Relaxed structures from a DFT study of Si on Ga's site next to a vacancy of Ga in GaAs (F-43m)

They can include metastable forms, forms that only their symmetry keeps from distorting, and reference structures, such as a clean host or a free molecule. Many lattices were held, and may come from another functional. Learned potentials proposed many of the starting structures, and made any amorphous part.

A supercell with the defect (108 As, 106 Ga and 1 Si atoms, charge -2), relaxed in r2SCAN:
215
Lattice="0 0 -17.0037 17.0042 0 0 0 -17.0043 0" pbc="T T T"
Ga 8.512 -14.16 -16.997
Ga 5.661 -11.324 -17.002
Ga 2.801 -8.5 -16.973
Ga 14.173 -2.868 -16.973
Ga 11.349 -0.007 -17.001
Ga 11.413 -11.258 -16.921
Si 16.976 -5.696 -16.932
As 15.512 -7.152 -15.798
As 12.903 -9.755 -15.741
As 1.412 -15.578 -15.587
As 7.084 -15.588 -15.588
As 12.754 -15.58 -15.59
As 4.245 -12.749 -15.588
As 9.93 -12.741 -15.594
As 15.575 -12.712 -15.597
As 1.375 -9.925 -15.602
As 7.091 -9.918 -15.589
As 4.254 -7.087 -15.587
As 9.953 -7.094 -15.591
As 1.4 -4.268 -15.622
As 7.092 -4.255 -15.586
As 12.744 -4.286 -15.597
As 4.247 -1.42 -15.586
As 9.922 -1.422 -15.588
As 15.585 -1.413 -15.588
Ga 14.072 -11.262 -14.252
Ga 16.958 -8.418 -14.257
Ga 14.252 -5.708 -14.254
Ga 2.827 -16.999 -14.175
Ga 14.164 -16.997 -14.17
Ga 5.665 -14.165 -14.174
Ga 11.334 -14.158 -14.169
Ga 16.978 -14.14 -14.195
Ga 2.81 -11.319 -14.189
Ga 8.514 -11.339 -14.169
Ga 11.401 -8.596 -14.244
Ga 5.675 -8.509 -14.169
Ga 2.826 -5.694 -14.168
Ga 8.528 -5.691 -14.19
Ga 11.35 -2.854 -14.185
Ga 5.672 -2.84 -14.175
Ga 16.978 -2.841 -14.168
Ga 8.506 -0.002 -14.173
As 4.248 -15.586 -12.755
As 9.919 -15.588 -12.754
As 15.586 -15.58 -12.758
As 7.083 -12.753 -12.754
As 1.409 -12.746 -12.761
As 12.759 -12.745 -12.761
As 4.246 -9.92 -12.757
As 9.923 -9.913 -12.758
As 15.573 -9.895 -12.815
As 1.405 -7.093 -12.759
As 7.09 -7.085 -12.756
As 12.774 -7.093 -12.813
As 4.242 -4.251 -12.763
As 9.923 -4.257 -12.758
As 15.579 -4.261 -12.757
As 1.416 -1.425 -12.764
As 7.085 -1.419 -12.754
As 12.752 -1.42 -12.756
Ga 16.98 -11.302 -11.376
Ga 14.172 -8.498 -11.373
Ga 11.368 -5.69 -11.373
Ga 2.826 -14.162 -11.343
Ga 8.504 -14.168 -11.337
Ga 14.161 -14.161 -11.343
Ga 5.666 -11.333 -11.339
Ga 11.334 -11.338 -11.347
Ga 2.828 -8.499 -11.341
Ga 8.51 -8.509 -11.34
Ga 0 -5.669 -11.341
Ga 5.667 -5.675 -11.344
Ga 2.831 -2.837 -11.337
Ga 8.509 -2.841 -11.341
Ga 14.172 -2.839 -11.34
Ga 5.668 0.001 -11.339
Ga 11.338 -0.001 -11.338
Ga 16.997 0 -11.346
As 1.414 -15.587 -9.924
As 7.085 -15.587 -9.919
As 12.754 -15.587 -9.918
As 4.248 -12.751 -9.92
As 9.919 -12.753 -9.918
As 15.588 -12.743 -9.931
As 1.41 -9.918 -9.927
As 7.084 -9.918 -9.917
As 12.756 -9.915 -9.93
As 4.25 -7.086 -9.92
As 9.929 -7.084 -9.929
As 15.584 -7.087 -9.925
As 1.416 -4.252 -9.918
As 7.085 -4.254 -9.922
As 12.754 -4.257 -9.925
As 4.25 -1.418 -9.92
As 9.921 -1.419 -9.919
As 15.587 -1.418 -9.92
Ga 2.831 -17.002 -8.504
Ga 5.668 -14.167 -8.503
Ga 11.339 -14.166 -8.499
Ga 17 -14.163 -8.506
Ga 2.828 -11.331 -8.505
Ga 8.507 -11.333 -8.499
Ga 14.17 -11.331 -8.505
Ga 5.668 -8.502 -8.499
Ga 11.342 -8.503 -8.504
Ga 16.998 -8.503 -8.502
Ga 2.83 -5.672 -8.5
Ga 8.51 -5.673 -8.503
Ga 14.17 -5.675 -8.502
Ga 5.67 -2.837 -8.503
Ga 11.34 -2.841 -8.503
Ga 17 -2.839 -8.5
Ga 8.506 0 -8.502
Ga 14.169 -0.002 -8.5
As 4.251 -15.586 -7.086
As 9.921 -15.587 -7.083
As 15.588 -15.59 -7.083
As 7.086 -12.752 -7.083
As 1.414 -12.747 -7.083
As 12.753 -12.749 -7.082
As 4.247 -9.917 -7.082
As 9.923 -9.919 -7.081
As 15.585 -9.917 -7.081
As 1.413 -7.085 -7.082
As 7.085 -7.086 -7.08
As 12.756 -7.088 -7.08
As 4.25 -4.253 -7.085
As 9.927 -4.255 -7.08
As 15.587 -4.255 -7.081
As 1.416 -1.418 -7.085
As 7.087 -1.418 -7.085
As 12.756 -1.422 -7.08
Ga 5.671 -17.002 -5.668
Ga 2.832 -14.165 -5.669
Ga 8.509 -14.164 -5.662
Ga 14.177 -14.163 -5.661
Ga 5.67 -11.332 -5.663
Ga 2.821 -8.507 -5.656
Ga 8.514 -8.495 -5.657
Ga 5.662 -5.67 -5.658
Ga 16.983 -5.69 -5.651
Ga 14.165 -2.851 -5.653
Ga 2.834 -2.835 -5.668
Ga 8.508 -2.837 -5.667
Ga -0.001 -0.007 -5.659
Ga 11.34 0.001 -5.663
Ga 11.356 -11.317 -5.644
Ga 17.002 -11.329 -5.648
Ga 14.163 -8.511 -5.641
Ga 11.347 -5.673 -5.644
As 1.416 -15.587 -4.253
As 1.413 -4.254 -4.254
As 7.087 -4.253 -4.251
As 4.252 -1.417 -4.252
As 7.087 -15.586 -4.249
As 12.755 -15.584 -4.247
As 4.25 -12.75 -4.25
As 9.923 -12.749 -4.247
As 15.58 -12.746 -4.244
As 1.404 -9.895 -4.224
As 7.088 -9.918 -4.246
As 12.757 -9.917 -4.215
As 4.235 -7.084 -4.234
As 9.933 -7.096 -4.237
As 15.58 -7.093 -4.226
As 12.782 -4.271 -4.216
As 9.924 -1.419 -4.248
As 15.588 -1.432 -4.236
Ga 2.837 -16.997 -2.839
Ga 8.51 -17.002 -2.83
Ga 0.001 -14.158 -2.837
Ga 5.672 -14.164 -2.831
Ga 11.357 -14.146 -2.813
Ga 2.819 -11.336 -2.833
Ga 8.526 -11.316 -2.814
Ga 14.252 -11.27 -2.764
Ga 16.887 -8.593 -2.755
Ga 5.668 -8.5 -2.825
Ga 11.413 -8.426 -2.755
Ga 2.81 -5.657 -2.81
Ga 8.517 -5.67 -2.835
Ga 0.01 -2.856 -2.812
Ga 11.339 -2.852 -2.831
Ga 5.676 -2.833 -2.838
Ga 14.172 0 -2.826
Ga 14.085 -5.793 -2.746
As 4.251 -15.585 -1.417
As 9.927 -15.586 -1.416
As 15.584 -15.578 -1.416
As 1.407 -12.746 -1.413
As 7.086 -12.745 -1.416
As 12.757 -12.718 -1.412
As 4.23 -9.903 -1.414
As 9.952 -9.916 -1.411
As 1.35 -7.054 -1.377
As 7.094 -7.088 -1.415
As 4.259 -4.251 -1.418
As 9.93 -4.264 -1.409
As 15.62 -4.317 -1.377
As 1.416 -1.409 -1.419
As 7.089 -1.418 -1.416
As 12.769 -1.437 -1.414
As 15.41 -9.769 -1.257
As 12.913 -7.271 -1.237
Ga 16.919 -11.269 -0.101
Ga 11.406 -5.756 -0.091
Ga 16.999 -16.994 -0.001
Ga 2.825 -14.16 -0.009
Ga 14.168 -14.136 -0.001
Ga 8.536 -8.505 0.001
Ga 5.679 -5.674 0
Ga 2.84 -2.828 -0.023
Ga 8.514 -2.845 -0.007
Ga 5.668 -0.001 -0.005
